Relaxed point defects in SnB2O5 (P21/c)

Each is one defect in a periodic cell, named by the atoms that it adds and removes. Nearby atoms may have rearranged, and its site needn't be the most stable one. Unless it was free, the lattice is the bulk crystal's, which may come from another functional.

O in place of one Sn atom (B32O81Sn15, charge +4, atomic moments summing to 3.4 μB), loosely relaxed in r2SCAN:
128
Lattice="8.7572 -6.9674 -0.0062 -8.7572 -6.9674 0.0062 0.0845 -6.9674 -8.895" pbc="T T T"
O 1.085 -18.05 -8.667
O 5.434 -11.19 -8.672
B 2.475 -18.241 -8.556
O 1.097 -11.154 -8.647
O -3.304 -11.136 -8.63
O 1.529 -15.352 -8.457
O 5.94 -15.436 -8.465
O -2.756 -15.471 -8.446
O 1.596 -8.455 -8.344
B -2.258 -12.065 -8.222
B 2.126 -12.071 -8.195
B 6.538 -12.017 -8.233
O -2.9 -13.215 -7.552
Sn -0.016 -16.517 -7.498
O 1.476 -13.191 -7.512
O 5.973 -13.183 -7.484
O -0.867 -7.725 -7.469
B -2.307 -14.532 -7.419
B 2.092 -14.509 -7.384
B 6.437 -14.538 -7.437
Sn 0.109 -9.752 -7.36
Sn 4.536 -9.742 -7.395
O -1.375 -18.243 -7.291
O -0.868 -14.529 -7.328
O 3.527 -14.517 -7.344
O -5.334 -14.319 -7.3
O -7.93 -13.04 -7.252
Sn -4.244 -9.615 -7.322
O -1.297 -11.553 -7.186
O 3.102 -11.56 -7.189
O -5.744 -11.513 -7.2
B 2.157 -7.81 -7.246
O -0.238 -6.392 -6.75
O -2.986 -15.062 -6.179
O -2.992 -8.111 -6.199
O 0.996 -17.68 -6.051
O 1.459 -15.015 -6.14
O 1.46 -8.105 -6.084
Sn 4.415 -13.102 -5.999
O -3.416 -11.051 -6.015
B -6.366 -11.032 -5.962
O 1.011 -11.023 -6.007
O 5.369 -11.049 -6.015
B 6.803 -10.996 -6
Sn -4.366 -13.144 -5.932
Sn 0.034 -13.14 -5.945
B -1.981 -11.08 -5.931
B 2.445 -11.042 -5.938
O -1.373 -9.733 -5.783
O 3.092 -9.73 -5.806
O -1.354 -16.665 -5.72
O -5.707 -9.746 -5.698
B -2.1 -8.631 -5.158
B -2.016 -15.507 -5.113
B 2.398 -15.505 -5.11
B 2.415 -8.612 -5.091
O -6.072 -12.094 -4.969
O -1.489 -11.984 -4.925
O 2.925 -11.972 -4.92
O 7.387 -11.835 -4.942
O -0.978 -14.589 -4.721
O 3.491 -14.61 -4.736
O -1.053 -7.677 -4.722
O 3.401 -7.666 -4.635
O -3.065 -6.305 -4.316
O -3.323 -13.28 -4.185
O 1.054 -13.248 -4.171
O 1.593 -9.068 -3.984
O -2.874 -8.985 -3.993
O 5.953 -8.916 -3.96
O -7.162 -8.876 -3.927
B -2.295 -12.366 -3.769
B 2.123 -12.377 -3.767
B -2.15 -5.31 -3.788
B 2.187 -5.289 -3.639
O 1.167 -6.433 -3.381
O 5.867 -11.179 -3.178
O -2.975 -11.226 -3.098
O 1.484 -4.17 -3.069
O 1.5 -11.24 -3.025
B -2.386 -9.923 -2.987
B 6.46 -9.851 -2.982
Sn -0.021 -8.169 -2.972
Sn 0.071 -14.71 -2.934
O -0.943 -10.009 -2.941
B 2.105 -9.935 -2.923
O 7.882 -9.855 -2.904
B -6.696 -9.797 -2.908
Sn -4.36 -7.834 -2.886
Sn 4.501 -7.82 -2.924
O 3.075 -12.944 -2.782
O 3.518 -9.921 -2.79
O -5.272 -9.825 -2.831
O -1.237 -5.808 -2.757
O -1.33 -12.857 -2.733
O 3.222 -5.752 -2.675
O 1.081 -6.369 -1.878
O -3.021 -9.359 -1.743
O 5.771 -9.411 -1.716
O -7.373 -9.296 -1.665
O 1.354 -9.34 -1.726
O -3.377 -6.401 -1.689
Sn 4.501 -11.341 -1.615
O 5.334 -6.459 -1.567
B -1.936 -6.362 -1.568
B -2.016 -13.39 -1.483
O 0.965 -13.349 -1.532
Sn -0.036 -11.392 -1.546
Sn -4.402 -11.239 -1.518
B 2.563 -6.386 -1.486
B -6.363 -6.342 -1.469
Sn -0.045 -4.183 -1.512
O -1.366 -7.705 -1.429
O 7.367 -7.731 -1.373
O 3.028 -7.743 -1.336
O -5.749 -7.638 -1.22
B -2.062 -8.865 -0.742
B 6.708 -8.864 -0.699
B 2.248 -8.825 -0.671
B -6.416 -8.8 -0.627
O -5.832 -5.264 -0.589
O -1.508 -12.459 -0.463
O -1.517 -5.458 -0.5
O -1.014 -9.774 -0.412
O 2.852 -5.498 -0.436
O -1.025 -2.81 -0.25
O -5.399 -9.747 -0.226
O 3.143 -9.91 -0.116

O in place of one Sn atom (B32O81Sn15, charge -2), loosely relaxed in r2SCAN:
128
Lattice="8.7572 -6.9674 -0.0062 -8.7572 -6.9674 0.0062 0.0845 -6.9674 -8.895" pbc="T T T"
O 1.106 -18.088 -8.669
O 1.015 -11.15 -8.701
O 5.411 -11.226 -8.624
O -3.299 -11.142 -8.627
O -2.758 -15.491 -8.378
O 5.951 -15.46 -8.431
O 1.629 -15.426 -8.393
B -6.622 -12.064 -8.262
B 2.079 -12.015 -8.259
O 1.651 -8.584 -8.31
B -2.263 -12.063 -8.224
B 6.56 -12.045 -8.187
O -7.199 -13.248 -7.84
O -2.896 -13.213 -7.567
O 1.464 -13.168 -7.58
B -6.638 -14.431 -7.474
O 6.029 -13.237 -7.489
Sn 0.057 -16.705 -7.385
B -2.285 -14.526 -7.38
B 2.11 -14.471 -7.395
Sn -0.02 -9.677 -7.437
Sn 4.456 -9.67 -7.401
Sn -4.25 -9.612 -7.369
O -0.798 -7.82 -7.381
B -2.165 -7.636 -7.368
O -5.201 -14.497 -7.304
O -0.857 -14.5 -7.314
O 3.544 -14.403 -7.342
O 3.008 -11.441 -7.256
O -1.361 -18.336 -7.24
O -5.681 -11.534 -7.214
O -1.32 -11.534 -7.203
O -2.96 -14.985 -6.132
O 1.474 -14.926 -6.132
O 0.925 -10.984 -6.063
O -2.946 -8.108 -6.134
O 1.498 -7.84 -6.052
O 1.039 -17.756 -6.023
Sn 0.031 -13.153 -5.979
Sn -4.356 -13.099 -5.979
Sn 4.503 -13.125 -5.982
O -3.425 -11.079 -6.027
B -6.358 -10.958 -5.995
B 2.351 -11.004 -5.994
O 5.307 -11.015 -6.039
B -1.999 -11.074 -5.924
B 6.804 -11.051 -5.931
O -1.39 -16.658 -5.773
O -5.661 -9.661 -5.815
O 2.928 -9.654 -5.827
O -1.413 -9.795 -5.711
O 0.914 -6.424 -5.521
B -2.009 -15.535 -5.128
B 2.409 -15.487 -5.149
B -2.01 -8.618 -5.051
B 2.409 -8.521 -5.069
O 2.861 -11.946 -4.999
O -1.513 -12.04 -4.949
O -5.856 -11.909 -4.942
O 7.21 -11.895 -4.9
O -0.965 -14.623 -4.706
O 3.447 -14.593 -4.73
O 3.445 -7.643 -4.664
O -1.022 -7.761 -4.591
O -3.353 -13.267 -4.162
O 1.017 -13.212 -4.194
O -3.339 -6.27 -4.157
O 1.093 -6.324 -4.181
O -7.152 -8.893 -3.952
O 5.928 -8.938 -3.977
O -2.898 -8.998 -3.917
O 1.573 -8.911 -3.944
B -2.301 -12.378 -3.765
B 2.088 -12.328 -3.816
B -2.275 -5.344 -3.806
B 2.18 -5.283 -3.783
O -2.955 -11.231 -3.087
O 1.463 -11.173 -3.106
O 1.436 -4.209 -3.131
O 5.81 -11.176 -3.042
B 6.415 -9.858 -2.97
Sn 0.052 -14.745 -2.937
O -0.929 -9.959 -2.853
O -5.287 -9.889 -2.855
B -2.365 -9.914 -2.919
B 2.056 -9.856 -2.938
O 3.48 -9.872 -2.872
O 7.845 -9.863 -2.906
B -6.707 -9.842 -2.943
Sn -0.032 -7.88 -2.914
Sn -4.332 -7.76 -2.938
Sn 4.471 -7.79 -2.902
O 3.028 -12.889 -2.817
O 3.063 -5.841 -2.762
O -1.349 -12.883 -2.748
O -1.335 -5.856 -2.73
O -7.396 -9.352 -1.696
O -3.009 -9.429 -1.658
O 1.375 -9.358 -1.697
O 5.716 -9.315 -1.735
O 0.922 -6.426 -1.686
O 0.936 -13.356 -1.624
O -3.46 -6.419 -1.582
O 5.315 -6.415 -1.561
Sn -0.088 -4.324 -1.581
B -2.011 -13.354 -1.482
Sn -4.405 -11.273 -1.504
Sn -0.008 -11.291 -1.515
Sn 4.368 -11.224 -1.518
B -6.389 -6.361 -1.54
B -2.039 -6.389 -1.508
B 2.342 -6.378 -1.542
O -1.452 -7.716 -1.359
O 2.961 -7.681 -1.381
O -5.807 -7.68 -1.312
O 7.35 -7.706 -1.34
B -2.058 -8.882 -0.666
B 6.676 -8.858 -0.697
B 2.326 -8.831 -0.663
B -6.441 -8.859 -0.65
O -5.885 -5.356 -0.602
O -1.517 -12.403 -0.497
O -1.55 -5.484 -0.481
O 2.793 -5.434 -0.528
O -1.084 -2.863 -0.357
O -5.37 -9.756 -0.301
O -0.977 -9.741 -0.305
O 3.391 -9.717 -0.268

O in place of one Sn atom (B32O81Sn15, charge -4), loosely relaxed in r2SCAN:
128
Lattice="8.7572 -6.9674 -0.0062 -8.7572 -6.9674 0.0062 0.0845 -6.9674 -8.895" pbc="T T T"
O 1.094 -18.124 -8.654
O 5.424 -11.203 -8.639
O -3.29 -11.145 -8.617
O 1.055 -11.108 -8.647
O 1.622 -8.525 -8.46
O -2.746 -15.484 -8.397
O 5.933 -15.455 -8.441
O 1.624 -15.436 -8.392
B -6.645 -12.113 -8.222
B -2.256 -12.075 -8.209
B 2.093 -12.009 -8.238
B 6.556 -12.04 -8.2
O -7.195 -13.27 -7.743
O -2.916 -13.223 -7.569
O 1.462 -13.172 -7.603
O 6 -13.229 -7.519
Sn 0.044 -16.697 -7.399
B -2.291 -14.527 -7.383
B 2.114 -14.47 -7.401
O 3.546 -14.414 -7.353
Sn 4.449 -9.666 -7.388
Sn -4.242 -9.619 -7.361
O -0.827 -7.757 -7.405
B -2.18 -7.619 -7.392
B 2.062 -7.552 -7.434
O -5.214 -14.566 -7.323
O -0.86 -14.497 -7.313
Sn 0.089 -9.55 -7.34
O -1.352 -18.355 -7.244
O -1.308 -11.572 -7.188
O -5.69 -11.541 -7.19
O 3.037 -11.477 -7.238
O 1.463 -8.194 -6.225
O -2.964 -14.999 -6.138
O 1.495 -14.892 -6.128
O 5.324 -11.04 -6.053
O -2.954 -8.101 -6.147
O 1.043 -17.667 -6.019
Sn -4.445 -13.11 -5.998
Sn 0.038 -13.128 -5.986
Sn 4.514 -13.138 -5.986
O -3.416 -11.073 -6.035
O 0.968 -11.021 -6.031
B 2.402 -11.048 -5.959
B -6.365 -10.948 -5.965
B -1.988 -11.081 -5.941
B 6.804 -11.061 -5.933
O -1.398 -16.664 -5.777
O -1.396 -9.79 -5.75
O -5.647 -9.649 -5.811
O 3.066 -9.775 -5.705
O 0.755 -6.062 -5.436
B 2.42 -15.474 -5.152
B 2.348 -8.598 -5.173
B -2.014 -15.538 -5.132
B -2.009 -8.62 -5.075
O 2.875 -12.032 -4.993
O -1.516 -12.027 -4.933
O -5.855 -11.865 -4.898
O 7.199 -11.876 -4.883
O -0.965 -14.626 -4.719
O 3.462 -14.591 -4.721
O 3.358 -7.629 -4.732
O -1.051 -7.746 -4.631
O -3.379 -13.269 -4.194
O 1.008 -13.223 -4.171
O -3.328 -6.28 -4.15
O 1.07 -6.24 -4.086
O -2.892 -9.032 -3.951
O -7.146 -8.883 -3.971
O 1.56 -8.946 -3.974
O 5.924 -8.933 -3.969
B -2.318 -12.39 -3.773
B 2.095 -12.351 -3.804
B -2.276 -5.338 -3.797
B 2.135 -5.282 -3.757
O -2.958 -11.244 -3.08
O 1.478 -11.184 -3.117
O 1.449 -4.171 -3.108
O 5.801 -11.177 -3.039
B 2.051 -9.853 -2.958
B 6.409 -9.856 -2.951
B -6.698 -9.827 -2.96
Sn 0.016 -7.76 -3.005
Sn 4.411 -7.776 -2.955
Sn 0.046 -14.747 -2.932
O -0.924 -9.973 -2.875
O -5.273 -9.868 -2.866
B -2.348 -9.926 -2.936
O 3.482 -9.856 -2.873
O 7.841 -9.862 -2.888
Sn -4.302 -7.779 -2.933
O -1.37 -12.918 -2.764
O 3.04 -12.877 -2.801
O -1.336 -5.851 -2.729
O 3.059 -5.832 -2.737
O -2.998 -9.41 -1.682
O 1.382 -9.383 -1.697
O -7.386 -9.335 -1.728
O 5.735 -9.344 -1.713
O 0.947 -13.359 -1.615
O -3.448 -6.417 -1.576
O 0.919 -6.367 -1.61
O 5.303 -6.438 -1.577
B -2.025 -13.374 -1.492
Sn -4.41 -11.27 -1.511
Sn 0.002 -11.278 -1.521
Sn 4.361 -11.22 -1.506
B -6.375 -6.364 -1.534
B -2.022 -6.385 -1.508
B 2.337 -6.359 -1.508
Sn -0.054 -4.284 -1.529
O -5.776 -7.682 -1.352
O -1.429 -7.71 -1.382
O 2.936 -7.681 -1.377
O 7.353 -7.713 -1.329
B -2.043 -8.865 -0.689
B 6.691 -8.869 -0.675
B -6.43 -8.844 -0.694
B 2.316 -8.841 -0.668
O -5.882 -5.386 -0.567
O -1.531 -12.403 -0.518
O -1.54 -5.484 -0.471
O 2.819 -5.434 -0.497
O -5.373 -9.76 -0.312
O -0.975 -9.742 -0.321
O 3.385 -9.727 -0.263
O -1.056 -2.848 -0.29

O in place of one Sn atom (B32O81Sn15, charge +3, atomic moments summing to 0.9 μB), loosely relaxed in r2SCAN:
128
Lattice="8.7572 -6.9674 -0.0062 -8.7572 -6.9674 0.0062 0.0845 -6.9674 -8.895" pbc="T T T"
O 1.085 -18.147 -8.658
O 5.43 -11.196 -8.686
O 1.089 -11.135 -8.675
O -3.289 -11.138 -8.633
B 2.469 -18.313 -8.547
O 1.54 -15.367 -8.465
O 5.943 -15.434 -8.463
O -2.751 -15.483 -8.446
O 1.613 -8.43 -8.383
B -2.245 -12.079 -8.235
B 2.115 -12.056 -8.221
B 6.528 -12.038 -8.24
O -2.896 -13.225 -7.572
Sn 0.033 -16.583 -7.45
O 1.469 -13.184 -7.544
O 5.95 -13.195 -7.511
O -0.844 -7.679 -7.483
B -2.299 -14.541 -7.421
B 2.092 -14.503 -7.403
O 3.53 -14.501 -7.361
B 6.471 -14.537 -7.441
Sn 0.077 -9.713 -7.382
Sn 4.543 -9.739 -7.424
O -1.382 -18.312 -7.273
O -0.864 -14.546 -7.328
O -5.295 -14.33 -7.335
Sn -4.234 -9.602 -7.307
B 2.212 -7.844 -7.289
O -5.756 -11.568 -7.201
O -1.287 -11.575 -7.207
O 3.085 -11.536 -7.22
O -2.986 -15.054 -6.181
O 1.46 -15 -6.159
O -2.942 -8.089 -6.185
O -0.437 -6.393 -6.212
O 0.656 -5.956 -6.239
O 0.96 -17.762 -6.071
O 1.495 -8.086 -6.131
Sn 0.025 -13.158 -5.973
Sn -4.37 -13.106 -5.961
Sn 4.412 -13.104 -6.006
O -3.415 -11.072 -6.033
B -1.975 -11.091 -5.959
B -6.411 -11.004 -5.982
O 1.003 -10.99 -6.041
B 2.431 -11.027 -5.969
O 5.343 -11.044 -6.042
B 6.773 -11.01 -5.995
O -1.385 -16.67 -5.755
O -1.385 -9.764 -5.82
O -5.701 -9.736 -5.761
O 3.094 -9.716 -5.827
B -2.013 -8.618 -5.151
B -2.024 -15.509 -5.125
B 2.403 -15.513 -5.146
B 2.434 -8.599 -5.102
O -6.041 -12.051 -4.954
O 2.901 -11.963 -4.956
O -1.483 -11.997 -4.946
O 7.308 -11.811 -4.909
O 3.48 -14.612 -4.766
O -0.975 -14.608 -4.728
O -0.977 -7.737 -4.685
O 3.408 -7.648 -4.656
O -3.206 -6.255 -4.266
O -3.318 -13.278 -4.204
O 1.045 -13.24 -4.195
O 1.616 -9.054 -3.996
O -2.82 -8.974 -3.984
O -7.156 -8.884 -3.957
O 5.945 -8.922 -3.972
B -2.287 -12.368 -3.786
B 2.115 -12.365 -3.794
B -2.223 -5.318 -3.779
B 2.201 -5.276 -3.643
O 1.178 -6.407 -3.427
O -2.971 -11.227 -3.126
O 5.859 -11.16 -3.128
O 1.5 -4.162 -3.056
O 1.499 -11.232 -3.048
B -2.362 -9.932 -2.981
B 6.452 -9.839 -2.976
Sn -0.021 -8.169 -2.996
Sn 0.079 -14.717 -2.947
O -0.922 -10.038 -2.924
B 2.113 -9.932 -2.937
B -6.682 -9.783 -2.929
O -5.256 -9.813 -2.855
O 7.877 -9.84 -2.91
Sn -4.325 -7.779 -2.946
Sn 4.51 -7.812 -2.933
O -1.326 -12.864 -2.75
O 3.073 -12.927 -2.811
O 3.523 -9.917 -2.796
O -1.269 -5.816 -2.763
O 3.234 -5.758 -2.684
O 1.08 -6.385 -1.922
O -2.99 -9.387 -1.735
O 1.364 -9.355 -1.731
O 5.761 -9.372 -1.719
O -7.372 -9.275 -1.692
O -3.379 -6.414 -1.663
O 0.975 -13.358 -1.561
Sn 4.496 -11.328 -1.598
O 5.341 -6.453 -1.583
B -1.938 -6.377 -1.569
B -2.009 -13.383 -1.497
Sn -0.022 -11.392 -1.539
Sn -4.393 -11.221 -1.544
B 2.565 -6.39 -1.502
B -6.352 -6.349 -1.508
Sn -0.061 -4.187 -1.539
O -1.353 -7.72 -1.427
O 7.376 -7.719 -1.369
O 3.037 -7.744 -1.343
O -5.731 -7.637 -1.267
B -2.036 -8.88 -0.729
B -6.404 -8.785 -0.671
B 2.258 -8.839 -0.676
B 6.703 -8.848 -0.706
O -5.814 -5.295 -0.602
O -1.514 -12.448 -0.483
O -1.502 -5.47 -0.508
O 2.841 -5.489 -0.46
O -0.985 -9.782 -0.37
O -5.4 -9.741 -0.256
O -1.036 -2.807 -0.271
O 3.153 -9.926 -0.117

O in place of one Sn atom (B32O81Sn15, charge +1, atomic moments summing to 0.9 μB), loosely relaxed in r2SCAN:
128
Lattice="8.7572 -6.9674 -0.0062 -8.7572 -6.9674 0.0062 0.0845 -6.9674 -8.895" pbc="T T T"
O 1.095 -18.131 -8.662
O 5.421 -11.239 -8.665
O 1.076 -11.124 -8.686
B 2.477 -18.281 -8.55
O -3.29 -11.139 -8.646
O 5.913 -15.461 -8.478
O -2.748 -15.502 -8.428
O 1.545 -15.365 -8.448
O 1.617 -8.418 -8.395
B -2.251 -12.081 -8.239
B 6.555 -12.055 -8.212
B 2.104 -12.038 -8.228
O -2.915 -13.223 -7.597
O 1.458 -13.171 -7.566
O 6.017 -13.236 -7.495
O -0.841 -7.838 -7.485
Sn -0.002 -16.584 -7.41
B 6.518 -14.608 -7.436
B -2.313 -14.529 -7.42
B 2.1 -14.48 -7.401
O 3.535 -14.469 -7.362
Sn 4.559 -9.783 -7.403
Sn 0.041 -9.702 -7.368
O -1.386 -18.281 -7.282
O -0.877 -14.516 -7.329
O -5.338 -14.272 -7.329
Sn -4.23 -9.606 -7.307
B 2.189 -7.833 -7.288
O -1.302 -11.583 -7.2
O -5.736 -11.497 -7.205
O 3.071 -11.521 -7.23
O -0.36 -6.213 -6.416
O 0.781 -5.915 -6.382
O -3.018 -15.014 -6.18
O -2.95 -8.135 -6.179
O 1.471 -14.951 -6.148
O 1.486 -8.124 -6.142
O 0.991 -17.661 -6.046
Sn 0.03 -13.156 -5.971
Sn 4.478 -13.134 -5.977
O -3.427 -11.107 -6.026
O 5.349 -11.08 -6.018
O 0.995 -10.993 -6.046
B 2.428 -11.034 -5.973
B -6.41 -10.941 -5.978
Sn -4.377 -13.102 -5.949
B -1.989 -11.11 -5.94
B 6.819 -11.042 -5.938
O -1.408 -16.64 -5.792
O -1.407 -9.808 -5.773
O 3.101 -9.726 -5.809
O -5.665 -9.693 -5.746
B -2.026 -15.52 -5.152
B 2.408 -15.485 -5.142
B -2.002 -8.634 -5.112
B 2.419 -8.605 -5.109
O -6.021 -12.009 -4.95
O 2.89 -11.974 -4.964
O -1.497 -12.031 -4.939
O 7.308 -11.87 -4.92
O 3.463 -14.587 -4.754
O -0.983 -14.606 -4.73
O -0.977 -7.767 -4.698
O 3.395 -7.649 -4.657
O -3.334 -13.293 -4.182
O 1.03 -13.23 -4.178
O -3.257 -6.294 -4.199
O -2.854 -9.002 -3.963
O 1.606 -9.048 -3.993
O 5.935 -8.942 -3.997
O -7.147 -8.866 -3.948
B -2.294 -12.392 -3.773
B 2.109 -12.357 -3.795
B -2.186 -5.369 -3.838
B 2.204 -5.261 -3.653
O 1.19 -6.398 -3.442
O -2.969 -11.246 -3.11
O 5.884 -11.185 -3.127
O 1.503 -4.152 -3.052
Sn 0.068 -14.719 -2.95
O 1.491 -11.221 -3.047
B -2.372 -9.943 -2.968
B 6.456 -9.858 -3.006
Sn -0.062 -8.151 -3.034
Sn -4.299 -7.753 -2.968
O -0.93 -10.044 -2.906
B 2.1 -9.918 -2.935
B -6.677 -9.773 -2.924
O 7.882 -9.824 -2.926
Sn 4.509 -7.83 -2.939
O 3.066 -12.908 -2.804
O 3.515 -9.916 -2.804
O -5.254 -9.805 -2.845
O -1.257 -5.845 -2.753
O -1.334 -12.881 -2.74
O 3.238 -5.747 -2.685
O 1.088 -6.383 -1.936
O -2.986 -9.419 -1.707
O 5.751 -9.373 -1.748
O -7.363 -9.27 -1.689
O 1.354 -9.333 -1.736
O 0.973 -13.349 -1.554
Sn 4.51 -11.344 -1.62
O 5.338 -6.469 -1.57
O -3.378 -6.418 -1.623
B -1.939 -6.385 -1.558
Sn -0.077 -4.197 -1.554
B -2.011 -13.397 -1.484
Sn -0.018 -11.38 -1.522
Sn -4.392 -11.217 -1.53
B 2.563 -6.38 -1.515
B -6.354 -6.338 -1.504
O -1.365 -7.733 -1.413
O 7.371 -7.734 -1.36
O 3.028 -7.736 -1.343
O -5.728 -7.628 -1.278
B -2.031 -8.892 -0.715
B 6.689 -8.874 -0.711
B -6.397 -8.773 -0.663
B 2.245 -8.83 -0.672
O -5.81 -5.281 -0.6
O -1.506 -12.452 -0.481
O -1.497 -5.481 -0.501
O 2.829 -5.471 -0.474
O -0.971 -9.776 -0.358
O -1.06 -2.848 -0.304
O -5.382 -9.724 -0.244
O 3.148 -9.914 -0.133

O in place of one Sn atom (B32O81Sn15, charge +5, atomic moments summing to 2.6 μB), loosely relaxed in r2SCAN:
128
Lattice="8.7572 -6.9674 -0.0062 -8.7572 -6.9674 0.0062 0.0845 -6.9674 -8.895" pbc="T T T"
O 1.103 -11.187 -8.669
O 5.435 -11.148 -8.687
O 1.065 -18.139 -8.601
O -3.31 -11.122 -8.643
B 2.48 -18.287 -8.527
O -2.751 -15.455 -8.451
O 1.52 -15.359 -8.455
O 5.964 -15.425 -8.459
B 6.498 -12.005 -8.26
O 1.582 -8.479 -8.334
B -2.269 -12.054 -8.235
B 2.141 -12.09 -8.195
O -2.909 -13.199 -7.557
Sn -0.013 -16.49 -7.468
B 6.387 -14.487 -7.452
O 1.491 -13.2 -7.494
O 5.891 -13.158 -7.528
O -0.873 -7.563 -7.515
B -2.306 -14.513 -7.424
B 2.093 -14.522 -7.379
Sn 0.118 -9.829 -7.394
Sn 4.538 -9.706 -7.397
O -1.38 -18.293 -7.289
O -0.868 -14.504 -7.329
O 3.528 -14.54 -7.338
O -5.313 -14.374 -7.311
Sn -4.229 -9.608 -7.322
O -5.743 -11.563 -7.175
O 3.103 -11.557 -7.185
O -1.299 -11.542 -7.201
B 2.177 -7.853 -7.249
O -7.958 -13.039 -7.09
O -0.349 -6.324 -6.804
O -2.988 -15.042 -6.182
O -2.971 -8.065 -6.201
O 1.458 -15.034 -6.14
O 1.466 -8.072 -6.08
O 1.011 -17.656 -6.024
Sn 4.395 -13.088 -5.994
O -3.403 -11.021 -6.021
O 1.01 -11.035 -6.003
O 5.36 -11.026 -6.024
B 6.786 -10.994 -5.996
Sn -4.364 -13.152 -5.943
Sn 0.023 -13.14 -5.944
B -1.974 -11.06 -5.947
B -6.355 -11.048 -5.944
B 2.444 -11.042 -5.934
O -1.359 -16.66 -5.761
O -1.347 -9.695 -5.827
O 3.066 -9.717 -5.812
O -5.698 -9.757 -5.701
B -2.076 -8.599 -5.172
B -2.02 -15.502 -5.126
B 2.403 -15.517 -5.108
B 2.418 -8.599 -5.068
O -6.063 -12.102 -4.953
O -1.484 -11.957 -4.934
O 2.929 -11.965 -4.912
O 7.374 -11.845 -4.949
O -0.977 -14.594 -4.724
O 3.497 -14.616 -4.736
O -1.006 -7.664 -4.741
O 3.409 -7.665 -4.628
O -3.045 -6.288 -4.336
O -3.316 -13.269 -4.193
O 1.062 -13.261 -4.177
O 1.596 -9.062 -3.968
O -2.843 -8.97 -4.009
O 5.953 -8.924 -3.974
O -7.156 -8.882 -3.925
B 2.123 -12.383 -3.763
B -2.294 -12.349 -3.778
B -2.146 -5.299 -3.777
B 2.194 -5.301 -3.627
O 1.174 -6.439 -3.376
O 5.868 -11.178 -3.168
O -2.973 -11.214 -3.104
O 1.488 -4.179 -3.063
O 1.495 -11.25 -3.031
B -2.376 -9.914 -2.993
B 6.459 -9.847 -2.984
Sn -0.018 -8.167 -2.963
Sn 0.071 -14.717 -2.935
O -0.934 -10.006 -2.933
B 2.105 -9.95 -2.915
O 7.882 -9.856 -2.913
B -6.697 -9.804 -2.908
Sn -4.359 -7.854 -2.872
Sn 4.512 -7.828 -2.922
O 3.074 -12.95 -2.777
O 3.515 -9.936 -2.78
O -5.271 -9.831 -2.834
O -1.23 -5.813 -2.759
O -1.328 -12.85 -2.744
O 3.226 -5.765 -2.663
O 1.086 -6.383 -1.872
O 1.348 -9.38 -1.705
O 5.777 -9.393 -1.719
O -7.38 -9.306 -1.667
O -3.009 -9.347 -1.749
O -3.374 -6.414 -1.708
Sn 4.5 -11.356 -1.621
O 5.336 -6.459 -1.575
B -1.934 -6.368 -1.57
B -2.016 -13.383 -1.498
O 0.96 -13.352 -1.531
Sn -0.037 -11.392 -1.544
Sn -4.402 -11.244 -1.528
B -6.368 -6.353 -1.465
B 2.57 -6.408 -1.474
Sn -0.053 -4.197 -1.537
O -1.348 -7.705 -1.418
O 7.376 -7.72 -1.372
O 3.027 -7.77 -1.331
O -5.758 -7.65 -1.217
B -2.053 -8.859 -0.736
B 6.716 -8.853 -0.707
B 2.241 -8.847 -0.661
B -6.424 -8.815 -0.635
O -5.831 -5.284 -0.58
O -1.526 -12.449 -0.473
O -1.529 -5.45 -0.51
O -1.009 -9.781 -0.377
O 2.872 -5.525 -0.423
O -1.011 -2.796 -0.256
O -5.411 -9.757 -0.229
O 3.114 -9.938 -0.08
